Relaxed structures from a DFT study of these cases:
- N on O's site with added H near the interface of amorphous SiO2 on amorphous InGaZnO4 (model 2)
- N on O's site near the interface of amorphous SiO2 on amorphous InGaZnO4 (model 2)

They can include metastable forms and reference structures, such as a clean host or a free molecule. Learned potentials proposed many of the starting structures, and made any amorphous part.

A periodic cell (Ga20In20NO149Si35Zn20, charge -1), relaxed in r2SCAN:
245
Lattice="11 0 0 0 11 0 0 0 26.7144" pbc="T T T"
In 8.39 5.76 0.091
In 0.001 9.023 0.09
Zn 9.029 1.146 0.246
O 6.989 1.429 0.162
O 3.529 9.049 0.165
O 7.249 3.931 0.541
Zn 10.722 3.507 0.632
O 6.707 6.895 0.75
O 6.815 9.476 0.921
Zn 5.917 0.169 1.042
O 9.752 10.538 1.008
Ga 2.55 10.514 1.126
Zn 2.669 7.557 1.258
O 9.74 7.809 1.322
Zn 2.35 2.54 1.739
O 3.962 6.231 1.693
O 4.234 0.036 1.819
O 9.53 2.396 1.791
O 1.446 9.168 1.827
O 1.014 4.06 2.031
O 9.07 5.316 2.096
O 1.629 0.84 2.175
In 8.496 9.223 2.293
Zn 10.701 6.543 2.376
Zn 10.564 0.723 2.465
In 7.889 3.421 2.6
In 5.721 6.649 2.603
O 3.553 3.325 2.943
O 1.492 6.823 2.94
In 2.84 5.233 3.198
O 6.592 1.98 3.364
O 7.469 7.628 3.465
Ga 4.561 10.248 3.491
O 6.745 5.052 3.646
O 8.93 10.821 3.552
Ga 1.622 8.573 3.656
O 3.528 8.743 3.715
In 0.057 3.607 3.818
Ga 8.487 5.966 3.849
O 6.365 10.181 3.763
Zn 4.806 2.384 4.028
Zn 1.912 0.824 4.298
O 0.153 1.631 4.251
O 9.133 4.055 4.406
O 4.431 6.249 4.415
O 10.072 6.716 4.422
O 3.858 0.616 4.512
Ga 7.351 0.665 4.462
O 0.91 10.005 4.624
O 1.538 4.635 5.078
Zn 6.886 8.668 5.127
Zn 10.073 0.085 5.166
Ga 5.715 5.127 5.337
Ga 3.711 7.705 5.463
O 1.783 7.763 5.547
O 4.54 3.64 5.585
O 8.635 1.354 5.663
O 5.029 9.002 5.963
Ga 2.749 3.615 6.148
O 6.634 6.718 6.112
O 8.32 9.558 6.091
O 6.185 0.95 6.236
In 0.223 6.323 6.152
O 2.338 1.799 6.272
In 9.04 3.259 6.443
O 7.019 4.205 6.408
In 4.313 0.056 6.53
Ga 1.08 9.473 6.471
O 10.98 10.969 6.934
O 3.978 6.654 7.023
O 9.518 5.317 7.089
Zn 7.881 0.388 7.309
Zn 6.163 2.668 7.294
Ga 7.713 5.784 7.32
O 2.688 9.867 7.258
Ga 0.878 1.483 7.424
O 10.901 3.037 7.438
O 10.857 8.308 7.433
Zn 5.567 7.732 7.498
Ga 9.032 8.821 7.587
O 2.794 4.109 7.908
O 8.048 2.267 8.139
O 1.06 6.078 8.185
O 8.153 7.396 8.347
Ga 2.969 5.96 8.369
O 4.417 0.608 8.589
Zn 0.119 4.443 8.789
O 8.372 10.117 8.781
Zn 3.341 2.493 8.869
O 5.39 3.046 9.011
O 5.405 8.736 9.048
O 1.67 1.414 9.084
O 7.18 5.22 9.062
Ga 0.657 7.812 9.226
In 3.523 9.705 9.182
O 2.569 7.727 9.526
Ga 8.604 2.68 9.827
O 4.182 5.755 9.796
Ga 8.705 6.151 9.807
Ga 5.652 4.624 9.937
O 0.521 9.576 10.024
Zn 9.826 10.543 10.034
O 9.486 4.367 10.14
O 9.969 1.482 10.158
O 10.285 7.098 10.183
In 7.01 8.902 10.323
In 5.256 1.326 10.457
Ga 0.701 1.958 10.529
O 3.663 2.625 10.847
O 1.03 3.805 10.763
O 7.346 2.126 11.091
Ga 3.723 7.059 11.134
O 3.495 10.59 11.062
O 7.875 7.087 11.181
O 6.088 10.598 11.306
O 8.72 9.704 11.512
Ga 2.712 3.905 11.654
O 5.886 4.704 11.76
In 1.571 10.105 11.752
Zn 10.513 4.62 11.932
O 5.328 7.846 11.861
O 0.94 1.098 12.113
O 2.996 5.667 12.223
In 9.651 7.921 12.26
O 2.723 8.249 12.253
In 7.622 0.372 12.438
Zn 6.959 3.364 12.694
O 10.827 6.296 12.738
In 6.726 6.364 12.799
In 4.402 9.618 12.762
Zn 1.477 7.036 13.176
O 0.32 9.039 13.302
O 6.154 1.8 13.444
O 2.543 3.421 13.423
O 8.118 4.747 13.414
O 10.267 3.402 13.503
O 9.042 0.681 13.779
O 2.468 10.443 13.797
In 0.876 2.135 13.91
O 8.198 7.569 13.857
O 5.62 10.447 14.186
In 3.463 5.059 14.258
O 5.271 6.212 14.401
Si 1.151 9.838 14.487
Si 9.192 4.151 14.578
Si 5.622 0.967 14.746
O 0.185 0.057 14.989
O 2.193 6.509 15.061
Si 9.537 10.985 15.118
O 4.166 1.509 15.226
O 8.179 3.016 15.252
O 8.953 9.516 15.344
Si 8.2 8.091 15.398
O 4.034 8.239 15.623
O 1.652 2.421 15.735
N 9.939 4.997 15.746
Si 5.305 7.231 15.7
O 6.61 8.131 15.784
O 1.441 8.91 15.769
O 6.61 1.134 16.031
Si 3.175 2.388 16.13
O 3.889 3.963 16.145
Si 2.528 7.759 16.056
O 9.213 0.862 16.423
Si 7.989 1.918 16.409
O 8.876 7.298 16.599
O 5.076 6.216 16.944
Si 9.448 5.828 17.056
Si 4.666 4.731 17.414
O 2.548 7.503 17.638
O 3.189 1.945 17.674
O 5.943 3.9 17.847
O 8.026 2.499 17.916
O 8.243 5.17 18.002
O 10.569 6.212 18.209
O 0.767 0.781 18.423
Si 7.441 3.883 18.494
O 3.653 4.81 18.648
Si 2.041 1.772 18.791
Si 2.589 7.905 19.204
O 1.42 3.18 19.279
O 9.886 9.78 19.289
O 3.007 9.446 19.462
Si 10.874 0.058 19.581
Si 10.871 6.553 19.741
O 1.163 7.528 19.832
O 2.917 1.074 19.971
O 3.684 7.033 19.996
O 7.366 3.809 20.116
Si 3.826 5.44 20.138
O 9.944 1.142 20.373
O 0.151 5.151 20.547
O 9.731 7.437 20.514
Si 2.579 10.598 20.526
Si 9.319 8.993 20.638
O 0.982 10.515 20.648
Si 1.283 3.996 20.671
O 5.284 5.229 20.727
O 2.687 4.735 21.035
O 7.724 9.06 20.997
Si 6.514 4.413 21.351
Si 9.415 0.602 21.816
O 1.023 2.869 21.808
O 7.792 0.549 21.933
O 9.844 9.994 21.87
O 3.221 10.471 21.978
O 7.372 5.428 22.245
O 5.873 3.231 22.252
Si 7.268 10.019 22.253
O 5.677 9.879 22.351
O 10.057 1.536 22.963
Si 4.413 10.604 23.033
Si 0.488 2.271 23.198
O 4.871 1.102 23.408
O 9.638 4.976 23.419
O 8.805 7.387 23.381
Si 8.267 5.853 23.519
Si 5.314 2.63 23.621
O 7.866 9.729 23.743
O 1.398 1.212 24.045
O 3.964 3.371 24.195
O 0.503 3.483 24.255
O 0.951 6.011 24.302
Si 8.881 8.643 24.402
O 3.889 9.907 24.384
Si 10.793 4.893 24.518
O 6.47 2.81 24.758
O 3.231 7.345 24.828
O 7.555 5.607 24.921
O 10.324 9.133 24.86
Si 2.067 6.374 25.415
Si 4.009 8.66 25.393
O 5.593 8.332 25.47
Si 1.217 1.263 25.672
Si 3.473 3.52 25.728
O 8.17 8.156 25.809
O 2.763 4.956 25.933
O 10.239 4.907 26.065
O 10.795 1.827 26.208
O 2.39 2.36 26.266
O 1.545 10.805 26.281
Si 6.377 2.89 26.38
O 1.311 7.146 26.616
Si 6.748 8.246 26.566
O 4.772 3.167 26.676

A periodic cell (Ga20In20NO149Si35Zn20, net moment 1 μB), relaxed in r2SCAN:
245
Lattice="11 0 0 0 11 0 0 0 26.7144" pbc="T T T"
In 8.395 5.79 0.091
In 10.995 9.034 0.075
Zn 9.027 1.16 0.236
O 6.988 1.453 0.152
O 3.524 9.055 0.159
O 7.249 3.954 0.534
Zn 10.723 3.522 0.617
O 6.7 6.912 0.744
O 6.799 9.491 0.91
Zn 5.904 0.185 1.001
O 9.744 10.547 0.995
Ga 2.546 10.522 1.113
Zn 2.663 7.564 1.246
O 9.73 7.811 1.301
Zn 2.353 2.549 1.724
O 3.954 6.237 1.689
O 4.23 0.051 1.799
O 9.538 2.411 1.791
O 1.44 9.177 1.818
O 1.018 4.074 2.017
O 9.073 5.329 2.094
O 1.624 0.85 2.162
In 8.486 9.23 2.271
Zn 10.562 0.726 2.449
Zn 10.7 6.557 2.361
In 7.888 3.436 2.584
In 5.715 6.658 2.593
O 1.482 6.832 2.941
O 3.534 3.325 2.96
In 2.831 5.24 3.186
O 6.597 1.993 3.352
O 7.463 7.638 3.457
Ga 4.56 10.257 3.465
O 8.932 10.818 3.541
O 6.745 5.064 3.64
Ga 1.623 8.587 3.641
O 3.529 8.75 3.706
In 0.052 3.606 3.792
Ga 8.484 5.982 3.837
O 6.361 10.185 3.756
Zn 4.813 2.39 4.014
O 0.155 1.635 4.25
Zn 1.913 0.829 4.266
Ga 7.354 0.666 4.43
O 9.138 4.068 4.4
O 4.431 6.253 4.415
O 10.059 6.738 4.425
O 3.856 0.622 4.488
O 0.911 10.012 4.618
Zn 10.079 0.092 5.15
O 1.534 4.637 5.071
Zn 6.878 8.678 5.114
Ga 5.723 5.137 5.327
Ga 3.711 7.711 5.452
O 1.785 7.774 5.543
O 8.626 1.344 5.646
O 4.56 3.638 5.591
O 5.024 9.008 5.963
Ga 2.757 3.612 6.123
In 0.238 6.329 6.116
O 6.644 6.729 6.12
O 8.3 9.569 6.099
O 6.17 0.96 6.221
O 2.355 1.794 6.272
In 9.028 3.244 6.408
O 7.034 4.221 6.401
In 4.296 0.07 6.505
Ga 1.081 9.475 6.462
O 10.973 10.963 6.93
O 3.97 6.667 7.026
O 9.545 5.302 7.113
Zn 7.852 0.385 7.284
Zn 6.141 2.683 7.252
Ga 7.73 5.789 7.316
O 2.683 9.88 7.255
Ga 0.882 1.476 7.404
O 10.883 3.012 7.406
O 10.861 8.313 7.441
Zn 5.563 7.739 7.485
Ga 9.043 8.837 7.575
O 2.789 4.107 7.885
O 8.033 2.267 8.122
O 1.057 6.092 8.174
Ga 2.958 5.945 8.351
O 8.208 7.394 8.353
O 4.42 0.607 8.576
Zn 0.008 4.491 8.661
O 8.361 10.121 8.784
Zn 3.331 2.497 8.851
O 5.387 3.058 8.984
O 1.663 1.42 9.074
O 7.173 5.245 9.059
O 5.412 8.722 9.051
Ga 0.65 7.806 9.222
In 3.536 9.703 9.161
O 2.562 7.744 9.54
Ga 8.594 2.691 9.799
O 4.139 5.74 9.805
Ga 8.705 6.166 9.807
Ga 5.633 4.64 9.898
O 0.483 9.56 10.03
Zn 9.824 10.571 10.015
O 9.484 4.378 10.123
O 9.956 1.504 10.159
O 10.334 7.038 10.249
In 7.031 8.942 10.291
In 5.265 1.328 10.412
Ga 0.691 1.989 10.502
O 3.678 2.626 10.833
O 1.049 3.814 10.795
O 3.492 10.584 11.046
O 7.338 2.14 11.077
Ga 3.686 7.078 11.12
O 7.875 7.117 11.17
O 6.091 10.614 11.308
O 8.729 9.731 11.521
Ga 2.743 3.917 11.638
O 5.87 4.736 11.732
In 1.567 10.107 11.723
Zn 10.586 4.688 11.861
O 5.293 7.856 11.859
O 0.917 1.094 12.078
O 2.968 5.686 12.23
In 9.656 7.936 12.243
O 2.7 8.263 12.269
In 7.634 0.396 12.427
Zn 6.892 3.377 12.631
In 4.399 9.643 12.749
In 6.677 6.402 12.754
O 10.765 6.281 12.877
Zn 1.457 7.045 13.169
O 0.306 9.049 13.294
O 2.598 3.413 13.411
O 8.069 4.724 13.45
O 6.174 1.826 13.466
O 10.314 3.431 13.487
O 8.994 0.748 13.83
O 8.162 7.566 13.822
O 2.447 10.487 13.779
In 0.942 2.113 13.858
O 5.613 10.465 14.193
In 3.46 5.076 14.254
O 5.282 6.209 14.406
Si 9.181 4.095 14.482
Si 1.145 9.853 14.469
Si 5.619 0.986 14.749
O 0.17 0.064 14.978
O 2.178 6.511 15.077
Si 9.529 10.996 15.123
O 4.164 1.521 15.236
Si 8.185 8.105 15.346
O 8.938 9.519 15.3
O 8.322 3.044 15.39
O 4.047 8.231 15.625
O 1.637 2.448 15.706
Si 5.311 7.217 15.711
O 1.454 8.925 15.748
N 9.917 4.931 15.786
O 6.631 8.101 15.829
O 6.617 1.176 16.03
Si 3.158 2.401 16.124
O 3.872 3.975 16.145
Si 2.533 7.772 16.053
O 9.204 0.804 16.476
Si 8.007 1.883 16.469
O 8.967 7.271 16.474
O 5.088 6.203 16.954
Si 9.406 5.864 17.122
Si 4.643 4.726 17.423
O 2.539 7.524 17.636
O 3.153 1.96 17.666
O 5.912 3.872 17.86
O 8.197 5.125 17.915
O 8.011 2.469 17.973
O 10.52 6.208 18.246
O 0.74 0.796 18.423
Si 7.398 3.853 18.512
O 3.631 4.822 18.651
Si 2.014 1.784 18.793
Si 2.583 7.925 19.204
O 1.398 3.199 19.276
O 9.87 9.782 19.295
O 2.997 9.463 19.464
Si 10.856 0.066 19.586
Si 10.864 6.568 19.786
O 1.147 7.543 19.817
O 2.897 1.091 19.967
O 3.666 7.045 19.998
O 7.373 3.862 20.123
Si 3.81 5.453 20.143
O 9.926 1.152 20.374
O 9.716 7.45 20.53
Si 2.566 10.616 20.531
O 0.145 5.16 20.56
O 0.969 10.522 20.644
Si 1.276 3.998 20.68
O 5.276 5.244 20.711
Si 9.304 9.011 20.655
O 2.678 4.742 21.04
O 7.71 9.073 21.001
Si 6.502 4.446 21.365
Si 9.396 0.619 21.821
O 1.012 2.866 21.804
O 7.774 0.563 21.926
O 9.833 10.011 21.876
O 3.205 10.495 21.981
O 5.866 3.25 22.245
O 7.355 5.466 22.25
O 5.656 9.891 22.343
Si 7.246 10.036 22.254
O 10.04 1.554 22.964
Si 4.401 10.623 23.035
Si 0.474 2.281 23.201
O 4.871 1.119 23.401
O 9.626 5.001 23.411
O 8.798 7.415 23.375
Si 8.259 5.883 23.523
Si 5.309 2.648 23.618
O 7.848 9.752 23.742
O 1.389 1.224 24.041
O 3.957 3.386 24.187
O 0.49 3.501 24.245
O 0.942 6.027 24.288
Si 8.87 8.67 24.399
O 3.879 9.928 24.386
Si 10.783 4.912 24.51
O 6.467 2.835 24.75
O 3.22 7.36 24.814
O 10.314 9.162 24.85
O 7.551 5.634 24.924
Si 2.058 6.388 25.403
Si 4 8.672 25.384
O 5.584 8.341 25.456
Si 1.213 1.274 25.668
Si 3.467 3.537 25.721
O 8.161 8.179 25.804
O 2.754 4.971 25.923
O 10.234 4.924 26.057
O 10.792 1.841 26.203
O 2.389 2.371 26.259
O 1.539 10.814 26.272
Si 6.375 2.915 26.372
O 1.302 7.159 26.606
Si 6.736 8.26 26.555
O 4.769 3.189 26.669

A periodic cell (Ga20In20NO149Si35Zn20, charge +1), relaxed in r2SCAN:
245
Lattice="11 0 0 0 11 0 0 0 26.7144" pbc="T T T"
In 10.999 9.003 0.048
In 8.431 5.798 0.121
O 3.512 9.006 0.149
Zn 9.041 1.126 0.232
O 7.004 1.443 0.154
O 7.256 3.944 0.549
Zn 10.744 3.486 0.606
O 6.717 6.9 0.765
O 6.779 9.466 0.919
Zn 5.901 0.169 0.96
O 9.749 10.504 0.992
Ga 2.554 10.474 1.1
Zn 2.668 7.512 1.232
O 9.732 7.751 1.264
Zn 2.381 2.51 1.716
O 3.968 6.205 1.722
O 9.572 2.374 1.807
O 1.45 9.133 1.823
O 4.245 10.996 1.791
O 1.048 4.037 2.009
O 9.103 5.295 2.11
O 1.643 0.808 2.154
In 8.488 9.178 2.246
Zn 10.582 0.671 2.439
Zn 10.724 6.537 2.355
In 7.909 3.405 2.57
In 5.736 6.629 2.611
O 3.515 3.264 3.024
O 1.498 6.795 2.969
In 2.845 5.198 3.197
O 6.626 1.954 3.345
O 7.488 7.601 3.475
Ga 4.589 10.209 3.454
O 8.963 10.744 3.539
Ga 1.658 8.553 3.64
O 6.771 5.034 3.662
O 3.56 8.702 3.735
In 0.066 3.534 3.762
Ga 8.516 5.946 3.841
O 6.384 10.129 3.788
Zn 4.85 2.342 4.019
Zn 1.945 0.772 4.239
O 0.184 1.572 4.261
Ga 7.393 0.615 4.393
O 9.162 4.018 4.385
O 10.08 6.722 4.434
O 3.885 0.575 4.478
O 4.46 6.207 4.463
O 0.961 9.954 4.651
Zn 10.114 0.016 5.145
O 1.552 4.586 5.078
Zn 6.92 8.638 5.146
Ga 5.773 5.11 5.35
Ga 3.745 7.666 5.484
O 8.646 1.267 5.631
O 4.619 3.587 5.626
O 1.818 7.724 5.592
O 5.047 8.963 6.002
Ga 2.792 3.543 6.091
In 0.285 6.281 6.091
O 6.179 0.94 6.222
O 6.692 6.724 6.183
O 8.344 9.516 6.156
O 2.404 1.726 6.282
In 9.034 3.17 6.365
O 7.09 4.219 6.429
In 4.319 0.042 6.5
Ga 1.143 9.413 6.503
O 10.988 10.879 6.94
O 9.621 5.22 7.044
O 3.975 6.636 7.099
Zn 6.132 2.677 7.222
Zn 7.838 0.332 7.262
Ga 7.826 5.782 7.326
O 2.727 9.876 7.304
Ga 0.912 1.39 7.384
O 10.891 2.903 7.357
Zn 5.577 7.702 7.521
O 10.962 8.3 7.584
Ga 9.154 8.851 7.625
O 2.77 4.03 7.861
O 8.02 2.215 8.104
O 1.072 6.059 8.274
Ga 2.954 5.833 8.363
O 8.504 7.304 8.378
Zn 0.006 4.426 8.509
O 4.494 0.626 8.595
Zn 3.341 2.421 8.821
O 8.363 10.097 8.82
O 5.415 3.142 8.961
O 1.694 1.292 9.061
O 7.119 5.386 9.073
O 5.44 8.697 9.082
In 3.602 9.738 9.2
Ga 0.648 7.708 9.361
O 2.534 7.842 9.67
Ga 8.628 2.668 9.753
Ga 5.614 4.715 9.897
O 4.003 5.678 9.914
Ga 8.699 6.156 9.874
O 9.483 4.373 9.976
O 10.026 1.533 10.094
Zn 9.753 10.643 10.107
In 7.014 9.076 10.319
In 5.392 1.466 10.371
O 0.175 9.322 10.352
Ga 0.768 1.98 10.466
O 10.507 6.74 10.616
O 1.189 3.801 10.673
O 3.692 2.587 10.793
O 7.403 2.194 11.082
O 7.918 7.261 11.148
O 3.417 10.535 11.094
Ga 3.572 7.145 11.2
O 6.024 10.711 11.32
Zn 10.799 4.881 11.491
Ga 2.867 3.976 11.565
O 8.639 9.865 11.608
O 5.87 4.82 11.733
In 1.526 10.064 11.766
O 5.213 7.933 11.907
O 0.894 1.085 12.057
O 2.816 5.735 12.274
In 9.641 8.094 12.266
O 2.625 8.269 12.43
In 7.517 0.45 12.563
Zn 7.075 3.53 12.583
In 6.661 6.535 12.712
In 4.372 9.75 12.828
O 8.251 4.978 13.143
O 10.575 3.727 13.223
O 2.784 3.401 13.341
O 6.162 2.091 13.433
O 10.543 6.261 13.394
Zn 1.384 7.073 13.379
O 0.271 9.002 13.412
In 1.026 2.225 13.74
O 8.107 7.82 13.79
O 2.413 10.534 13.818
O 8.988 0.873 13.851
Si 9.691 4.918 13.933
O 5.757 10.71 14.146
In 3.528 5.089 14.24
O 5.357 6.214 14.42
Si 1.129 9.882 14.541
Si 5.695 1.246 14.739
O 0.145 0.076 15.021
O 2.221 6.497 15.138
Si 9.513 0.154 15.172
O 4.209 1.589 15.276
Si 8.199 8.235 15.357
O 8.839 9.71 15.472
O 1.637 2.529 15.611
O 8.37 3.626 15.558
O 4.104 8.24 15.587
N 9.438 4.67 15.662
Si 5.358 7.211 15.739
O 1.51 8.936 15.786
O 6.761 1.598 15.934
O 6.678 8.092 15.916
Si 3.135 2.448 16.115
Si 2.602 7.789 16.077
O 3.834 4.017 16.177
O 9.102 7.248 16.262
O 9.301 1.144 16.428
Si 8.143 2.257 16.485
Si 9.237 5.814 17.009
O 5.078 6.204 16.969
Si 4.583 4.754 17.475
O 3.065 1.946 17.629
O 2.659 7.537 17.648
O 7.941 5.343 17.855
O 8.097 2.706 18.031
O 5.814 3.865 17.961
O 10.412 6.023 18.11
O 0.691 0.747 18.407
Si 7.316 4.012 18.558
O 3.551 4.885 18.68
Si 1.951 1.749 18.776
O 1.331 3.163 19.247
Si 2.518 7.91 19.219
O 9.829 9.747 19.253
O 2.932 9.44 19.5
Si 10.809 0.027 19.578
Si 10.763 6.489 19.643
O 1.016 7.504 19.616
O 2.852 1.071 19.941
O 3.506 7.032 20.129
O 7.356 4.038 20.16
Si 3.704 5.442 20.209
O 9.87 1.105 20.36
O 9.61 7.38 20.377
O 0.073 5.127 20.479
Si 2.517 10.614 20.549
Si 9.237 8.948 20.589
Si 1.184 3.951 20.656
O 0.919 10.515 20.656
O 5.169 5.244 20.784
O 7.647 9.013 20.957
O 2.582 4.672 21.063
Si 6.439 4.502 21.421
Si 9.35 0.546 21.801
O 0.897 2.818 21.771
O 9.776 9.93 21.824
O 7.727 0.504 21.887
O 3.165 10.532 21.997
O 5.877 3.235 22.249
Si 7.197 9.98 22.216
O 7.253 5.525 22.333
O 5.605 9.844 22.309
O 10.002 1.449 22.967
Si 4.384 10.605 23.032
Si 0.416 2.219 23.186
O 4.904 1.084 23.414
O 9.573 4.97 23.419
O 8.82 7.4 23.39
Si 5.325 2.62 23.621
Si 8.233 5.891 23.563
O 7.804 9.713 23.706
O 1.37 1.193 24.027
O 3.965 3.35 24.185
O 0.429 3.447 24.221
O 0.921 5.973 24.282
Si 8.854 8.675 24.389
O 3.873 9.896 24.382
Si 10.749 4.867 24.499
O 6.478 2.832 24.756
O 3.198 7.325 24.797
O 10.291 9.194 24.837
O 7.552 5.657 24.979
Si 2.042 6.344 25.388
Si 3.987 8.63 25.369
O 5.569 8.291 25.459
Si 1.216 1.237 25.655
Si 3.473 3.504 25.716
O 8.151 8.204 25.805
O 2.75 4.935 25.917
O 10.231 4.881 26.059
O 10.801 1.802 26.209
O 2.396 2.333 26.251
O 1.542 10.777 26.264
Si 6.386 2.908 26.377
O 1.296 7.117 26.601
Si 6.725 8.237 26.555
O 4.773 3.166 26.674

A periodic cell (Ga20In20NO149Si35Zn20, charge +1), relaxed in r2SCAN:
245
Lattice="11 0 0 0 11 0 0 0 26.7144" pbc="T T T"
In 8.382 5.77 0.072
In -0.001 9.042 0.086
Zn 9.023 1.174 0.232
O 6.986 1.451 0.157
O 3.529 9.058 0.168
O 7.246 3.947 0.537
Zn 10.728 3.53 0.608
O 6.703 6.901 0.748
O 6.799 9.48 0.913
Zn 5.89 0.164 0.956
O 9.736 10.566 1.022
Ga 2.553 10.524 1.117
Zn 2.663 7.567 1.244
O 9.742 7.841 1.329
Zn 2.358 2.554 1.706
O 3.951 6.237 1.69
O 4.237 0.057 1.801
O 9.549 2.419 1.797
O 1.443 9.187 1.826
O 1.025 4.078 2.01
O 9.076 5.338 2.086
O 1.633 0.855 2.183
In 8.473 9.23 2.283
Zn 10.704 6.559 2.353
Zn 10.568 0.737 2.452
In 7.892 3.438 2.58
In 5.716 6.652 2.589
O 1.484 6.839 2.941
O 3.51 3.313 2.986
In 2.827 5.24 3.179
O 6.608 2.006 3.378
O 7.462 7.638 3.462
Ga 4.574 10.254 3.459
O 6.751 5.065 3.638
Ga 1.62 8.592 3.643
O 8.955 10.831 3.551
O 3.529 8.758 3.715
In 0.054 3.603 3.778
Ga 8.49 5.984 3.829
O 6.378 10.181 3.76
Zn 4.816 2.39 4.01
O 0.148 1.629 4.249
Zn 1.925 0.847 4.283
Ga 7.346 0.669 4.445
O 9.143 4.061 4.395
O 4.435 6.248 4.415
O 10.062 6.736 4.427
O 3.872 0.614 4.496
O 0.897 10.014 4.628
O 1.532 4.641 5.066
Zn 6.889 8.665 5.123
Zn 10.088 0.06 5.155
Ga 5.732 5.136 5.323
Ga 3.715 7.707 5.448
O 1.786 7.778 5.544
O 4.574 3.63 5.602
O 8.65 1.314 5.661
O 5.036 9 5.965
Ga 2.761 3.615 6.107
In 0.243 6.323 6.113
O 6.648 6.727 6.131
O 8.327 9.559 6.092
O 6.197 0.953 6.216
O 2.336 1.799 6.237
In 9.035 3.246 6.399
O 7.048 4.22 6.394
In 4.324 0.046 6.503
Ga 1.091 9.463 6.47
O 10.975 10.961 6.925
O 3.963 6.667 7.026
O 9.555 5.296 7.11
Zn 6.134 2.691 7.235
Zn 7.86 0.379 7.304
Ga 7.743 5.788 7.316
O 2.69 9.887 7.256
Ga 0.886 1.478 7.394
O 10.875 3.003 7.412
Zn 5.559 7.725 7.49
O 10.873 8.314 7.457
Ga 9.056 8.834 7.58
O 2.783 4.099 7.873
O 8.019 2.268 8.113
O 1.057 6.091 8.181
Ga 2.953 5.938 8.348
O 8.24 7.384 8.362
O 4.434 0.606 8.565
Zn 0.014 4.485 8.658
Zn 3.341 2.498 8.84
O 8.36 10.114 8.786
O 5.383 3.063 8.969
O 5.417 8.723 9.045
O 1.677 1.417 9.058
O 7.171 5.249 9.056
Ga 0.651 7.798 9.238
In 3.542 9.703 9.162
O 2.562 7.751 9.547
Ga 8.594 2.686 9.792
O 4.124 5.732 9.807
Ga 8.708 6.159 9.816
Ga 5.629 4.647 9.886
O 0.462 9.548 10.043
Zn 9.813 10.574 10.031
O 9.965 1.505 10.13
O 9.482 4.372 10.12
O 10.357 7.008 10.292
In 7.024 8.941 10.299
In 5.27 1.326 10.409
Ga 0.699 1.987 10.485
O 3.683 2.627 10.818
O 1.059 3.814 10.775
O 3.49 10.584 11.045
O 7.337 2.129 11.065
Ga 3.675 7.08 11.123
O 7.878 7.119 11.172
O 6.083 10.611 11.309
O 8.719 9.736 11.533
Ga 2.753 3.925 11.625
O 5.864 4.739 11.718
In 1.564 10.102 11.72
Zn 10.599 4.682 11.841
O 5.287 7.86 11.854
O 0.908 1.089 12.06
O 2.955 5.69 12.233
In 9.649 7.943 12.254
O 2.695 8.265 12.278
In 7.611 0.387 12.448
Zn 6.886 3.377 12.603
In 6.664 6.403 12.747
In 4.395 9.647 12.757
O 10.759 6.266 12.899
Zn 1.458 7.049 13.193
O 0.305 9.031 13.297
O 2.613 3.404 13.392
O 8.066 4.71 13.429
O 6.153 1.847 13.453
O 10.335 3.437 13.465
O 8.97 0.782 13.844
In 0.961 2.102 13.842
O 8.159 7.551 13.817
O 2.435 10.495 13.773
O 5.632 10.484 14.184
In 3.455 5.065 14.26
Si 9.201 4.11 14.443
O 5.28 6.201 14.401
Si 1.138 9.851 14.468
Si 5.616 1.008 14.743
O 0.156 0.063 14.96
Si 9.518 0.004 15.119
O 2.175 6.512 15.076
O 4.159 1.514 15.244
Si 8.18 8.107 15.334
O 8.919 9.527 15.267
O 8.393 3.068 15.415
O 4.048 8.228 15.611
O 1.633 2.454 15.692
Si 5.308 7.208 15.708
O 1.456 8.928 15.745
N 9.885 4.953 15.756
O 6.633 8.088 15.827
O 6.632 1.23 16.007
Si 3.15 2.397 16.13
O 3.866 3.969 16.148
Si 2.536 7.775 16.055
O 9.201 0.791 16.487
Si 8.029 1.892 16.483
O 8.989 7.284 16.455
O 5.08 6.197 16.95
Si 9.404 5.872 17.115
Si 4.636 4.723 17.428
O 2.546 7.528 17.634
O 3.137 1.951 17.668
O 5.908 3.869 17.858
O 8.181 5.136 17.886
O 8.027 2.49 17.976
O 10.515 6.194 18.239
O 0.729 0.791 18.43
Si 7.392 3.867 18.513
O 3.624 4.82 18.653
Si 2.003 1.778 18.802
Si 2.578 7.927 19.206
O 1.39 3.196 19.278
O 9.86 9.778 19.301
O 2.992 9.463 19.469
Si 10.847 0.06 19.595
Si 10.858 6.564 19.784
O 1.137 7.543 19.803
O 2.888 1.088 19.975
O 3.656 7.042 20.002
O 7.38 3.887 20.12
Si 3.801 5.451 20.147
O 9.918 1.146 20.384
O 9.705 7.442 20.523
Si 2.559 10.613 20.54
O 0.14 5.158 20.558
Si 1.27 3.995 20.683
O 5.271 5.245 20.708
Si 9.295 9.004 20.66
O 0.961 10.516 20.651
O 2.671 4.737 21.044
O 7.702 9.063 21.011
Si 6.503 4.463 21.366
Si 9.391 0.61 21.832
O 1.004 2.864 21.807
O 7.769 0.556 21.939
O 9.826 10.001 21.885
O 3.194 10.491 21.991
O 7.357 5.492 22.238
O 5.879 3.265 22.251
O 5.648 9.888 22.35
Si 7.238 10.028 22.262
O 10.038 1.544 22.975
Si 4.396 10.627 23.037
Si 0.47 2.278 23.203
O 4.866 1.127 23.39
O 9.621 4.991 23.408
O 8.827 7.413 23.39
Si 8.263 5.888 23.516
Si 5.309 2.652 23.614
O 7.834 9.739 23.753
O 1.389 1.224 24.047
O 3.958 3.392 24.189
O 0.489 3.498 24.25
O 0.935 6.03 24.291
Si 8.871 8.673 24.408
O 3.885 9.942 24.401
Si 10.78 4.91 24.504
O 6.462 2.83 24.754
O 3.212 7.37 24.82
O 7.539 5.632 24.91
O 10.302 9.196 24.872
Si 2.052 6.393 25.404
Si 4 8.677 25.386
O 5.583 8.336 25.462
Si 1.211 1.277 25.67
Si 3.466 3.544 25.719
O 8.168 8.165 25.814
O 2.75 4.976 25.926
O 10.229 4.926 26.054
O 10.79 1.841 26.211
O 2.386 2.377 26.266
O 1.535 10.821 26.289
Si 6.368 2.911 26.372
O 1.297 7.163 26.612
Si 6.738 8.248 26.556
O 4.763 3.191 26.675
